Relaxed structures: F-43m TiNiSn(110) on F-43m SiC(110)

1 cell of TiNiSn(110) on 2 of SiC(110), with [1-10] along [001]; the film is strained by +4.4% and +4.4% in the plane and −3.3% along its normal. The learned potential PET-MAD placed the film on the substrate, for up to three pairs of terminations. DFT then relaxed up to 6 Å on each side of the interface, with the rest of the substrate held and the rest of the film rigid, and the same atoms of each slab alone.

The strained slab of F-43m TiNiSn(110) alone (11 Ni, 11 Sn and 11 Ti atoms), relaxed in r2SCAN+rVV10:
33
Lattice="0 4.3503 0 -6.1523 0 0 0 0 33.6" pbc="T T F"
Sn -3.567 2.121 6.662
Ti -0.632 2.12 6.887
Ni -2.058 4.296 6.892
Ni -5.188 2.12 8.729
Ti -3.578 4.296 8.713
Sn -0.436 4.295 8.791
Sn -3.557 2.12 10.746
Ti -0.541 2.12 10.764
Ni -2.078 4.295 10.769
Ni -5.151 2.119 12.77
Ti -3.593 4.295 12.769
Sn -0.475 4.294 12.768
Sn -3.551 2.119 14.783
Ti -0.517 2.12 14.784
Ni -2.075 4.294 14.785
Ni -5.151 2.119 16.801
Ti -3.593 4.295 16.8
Sn -0.475 4.294 16.799
Sn -3.551 2.119 18.814
Ti -0.517 2.12 18.815
Ni -2.075 4.294 18.816
Ni -5.151 2.119 20.831
Ti -3.593 4.295 20.831
Sn -0.475 4.294 20.83
Sn -3.547 2.12 22.84
Ti -0.511 2.121 22.823
Ni -2.079 4.293 22.825
Sn -0.451 4.297 24.807
Ni -5.163 2.121 24.859
Ti -3.592 4.298 24.865
Ti -0.669 2.124 26.674
Ni -2.116 4.299 26.702
Sn -3.538 2.125 26.896
